Relaxed structures from a DFT study of interstitial Tc in Si (Fd-3m)

They can include metastable forms, forms that only their symmetry keeps from distorting, and reference structures, such as a clean host or a free molecule. Many lattices were held, and may come from another functional. Learned potentials proposed many of the starting structures, and made any amorphous part.

A supercell with the defect (216 Si and 1 Tc atoms, charge +1), relaxed in r2SCAN:
217
Lattice="16.3327 0 0 0 0 16.3327 0 -16.3327 0" pbc="T T T"
Si 6.125 -15.654 0.68
Si 0.672 -15.642 0.691
Si 11.521 -15.604 0.729
Si 3.403 -12.932 0.682
Si 8.835 -12.919 0.673
Si 14.303 -12.939 0.691
Si 0.679 -10.208 0.683
Si 6.122 -10.206 0.681
Si 11.57 -10.209 0.679
Si 3.404 -7.487 0.681
Si 8.848 -7.486 0.683
Si 14.289 -7.486 0.68
Si 0.691 -4.775 0.673
Si 6.124 -4.763 0.683
Si 11.559 -4.756 0.691
Si 8.855 -2.052 0.691
Si 14.338 -2.089 0.728
Si 3.402 -2.041 0.68
Si 4.766 -14.291 2.041
Si 2.045 -11.566 2.041
Si 7.481 -11.563 2.044
Si 12.931 -11.57 2.038
Si 4.764 -8.846 2.042
Si 10.208 -8.849 2.041
Si 15.652 -8.845 2.042
Si 2.047 -6.129 2.045
Si 7.483 -6.128 2.041
Si 12.929 -6.124 2.039
Si 4.762 -3.402 2.041
Si 2.041 -0.679 2.038
Si 7.486 -0.682 2.039
Si 10.172 -14.258 2.076
Si 15.665 -14.279 2.053
Si 10.197 -3.415 2.053
Si 15.684 -3.437 2.076
Si 12.93 -0.678 2.053
Si 3.402 -15.651 3.402
Si 8.834 -15.661 3.415
Si 14.303 -15.641 3.394
Si 0.689 -12.921 3.411
Si 6.123 -12.93 3.403
Si 11.576 -12.919 3.414
Si 3.404 -10.207 3.403
Si 8.846 -10.207 3.403
Si 14.292 -10.209 3.402
Si 0.681 -7.488 3.404
Si 6.123 -7.487 3.404
Si 11.567 -7.487 3.402
Si 3.404 -4.765 3.404
Si 8.838 -4.773 3.412
Si 14.282 -4.776 3.415
Si 11.559 -2.052 3.394
Si 0.691 -2.034 3.414
Si 6.124 -2.044 3.402
Si 2.045 -14.291 4.766
Si 7.48 -14.289 4.769
Si 12.931 -14.294 4.763
Si 4.764 -11.568 4.764
Si 10.205 -11.564 4.768
Si 15.652 -11.566 4.766
Si 2.043 -8.847 4.764
Si 7.485 -8.847 4.764
Si 12.93 -8.847 4.762
Si 4.764 -6.125 4.765
Si 10.208 -6.128 4.767
Si 15.655 -6.131 4.77
Si 2.047 -3.406 4.768
Si 7.483 -3.403 4.766
Si 12.928 -3.4 4.763
Si 4.763 -0.681 4.762
Si 10.211 -0.682 4.763
Si 15.649 -0.679 4.763
Si 0.679 -15.65 6.125
Si 6.122 -15.654 6.127
Si 11.57 -15.654 6.124
Si 3.404 -12.93 6.126
Si 8.846 -12.93 6.126
Si 14.293 -12.931 6.125
Si 0.681 -10.207 6.126
Si 6.124 -10.208 6.125
Si 11.569 -10.206 6.127
Si 3.403 -7.487 6.125
Si 8.846 -7.488 6.127
Si 14.289 -7.488 6.127
Si 0.681 -4.765 6.127
Si 6.123 -4.765 6.126
Si 11.567 -4.763 6.125
Si 3.404 -2.041 6.127
Si 8.848 -2.044 6.125
Si 14.289 -2.041 6.124
Si 4.764 -14.29 7.486
Si 10.208 -14.291 7.484
Si 15.652 -14.291 7.487
Si 2.043 -11.568 7.485
Si 7.486 -11.568 7.486
Si 12.93 -11.57 7.485
Si 4.764 -8.847 7.486
Si 10.207 -8.847 7.486
Si 15.653 -8.847 7.486
Si 2.043 -6.125 7.486
Si 7.485 -6.125 7.486
Si 12.929 -6.123 7.486
Si 4.764 -3.403 7.485
Si 10.208 -3.402 7.487
Si 15.652 -3.403 7.484
Si 2.04 -0.68 7.485
Si 7.487 -0.681 7.486
Si 12.93 -0.68 7.486
Si 3.404 -15.653 8.845
Si 8.848 -15.651 8.847
Si 14.29 -15.654 8.848
Si 0.681 -12.929 8.845
Si 6.124 -12.93 8.846
Si 11.567 -12.932 8.847
Si 3.403 -10.208 8.847
Si 8.846 -10.207 8.846
Si 14.289 -10.206 8.845
Si 0.681 -7.487 8.846
Si 6.124 -7.487 8.847
Si 11.569 -7.488 8.846
Si 3.404 -4.765 8.846
Si 8.846 -4.765 8.846
Si 14.292 -4.763 8.847
Si 0.679 -2.044 8.847
Si 6.122 -2.041 8.845
Si 11.57 -2.041 8.848
Si 2.047 -14.288 10.203
Si 7.484 -14.291 10.205
Si 12.929 -14.294 10.208
Si 4.765 -11.568 10.207
Si 10.209 -11.566 10.205
Si 15.655 -11.563 10.202
Si 2.043 -8.846 10.206
Si 7.485 -8.847 10.207
Si 12.93 -8.846 10.209
Si 4.764 -6.125 10.207
Si 10.205 -6.129 10.203
Si 15.653 -6.128 10.205
Si 2.045 -3.402 10.205
Si 7.481 -3.405 10.202
Si 12.931 -3.4 10.208
Si 4.764 -0.68 10.209
Si 10.211 -0.679 10.208
Si 15.649 -0.681 10.208
Si 0.692 -15.661 11.557
Si 6.125 -15.65 11.57
Si 11.559 -15.642 11.578
Si 3.405 -12.929 11.568
Si 8.838 -12.922 11.56
Si 14.282 -12.917 11.556
Si 0.681 -10.206 11.568
Si 6.124 -10.207 11.569
Si 11.567 -10.208 11.571
Si 3.404 -7.487 11.569
Si 8.846 -7.488 11.569
Si 14.293 -7.486 11.57
Si 0.69 -4.773 11.56
Si 6.123 -4.765 11.569
Si 11.576 -4.775 11.558
Si 14.303 -2.053 11.577
Si 3.403 -2.043 11.57
Si 8.835 -2.034 11.558
Si 4.763 -14.291 12.93
Si 10.197 -14.279 12.918
Si 15.685 -14.257 12.897
Si 2.048 -11.563 12.927
Si 7.484 -11.566 12.93
Si 12.929 -11.569 12.933
Si 4.764 -8.847 12.929
Si 10.208 -8.845 12.93
Si 15.652 -8.848 12.93
Si 2.045 -6.127 12.93
Si 7.48 -6.13 12.927
Si 12.931 -6.124 12.933
Si 4.765 -3.402 12.93
Si 10.173 -3.436 12.897
Si 15.665 -3.414 12.917
Si 2.041 -0.681 12.933
Si 7.487 -0.679 12.933
Si 12.93 -0.683 12.918
Si 14.338 -15.605 14.244
Si 11.521 -2.09 14.244
Si 3.402 -15.653 14.292
Si 8.856 -15.641 14.28
Si 0.693 -12.918 14.3
Si 6.125 -12.931 14.29
Si 11.559 -12.939 14.28
Si 3.405 -10.206 14.293
Si 8.848 -10.209 14.29
Si 14.29 -10.209 14.292
Si 0.679 -7.486 14.289
Si 6.122 -7.488 14.293
Si 11.57 -7.485 14.293
Si 3.402 -4.763 14.29
Si 8.834 -4.776 14.3
Si 14.303 -4.756 14.279
Si 0.672 -2.053 14.28
Si 6.125 -2.041 14.293
Si 12.931 -3.415 15.65
Tc 12.936 -0.677 15.647
Si 2.041 -14.294 15.653
Si 7.487 -14.294 15.651
Si 12.928 -14.28 15.655
Si 4.764 -11.57 15.652
Si 10.211 -11.57 15.65
Si 15.649 -11.569 15.653
Si 2.04 -8.846 15.652
Si 7.487 -8.847 15.652
Si 12.93 -8.847 15.652
Si 4.764 -6.123 15.653
Si 10.211 -6.124 15.654
Si 15.65 -6.124 15.651
Si 2.041 -3.4 15.651
Si 7.486 -3.399 15.654
Si 4.764 -0.68 15.652
Si 10.197 -0.679 15.652
Si 15.665 -0.683 15.652
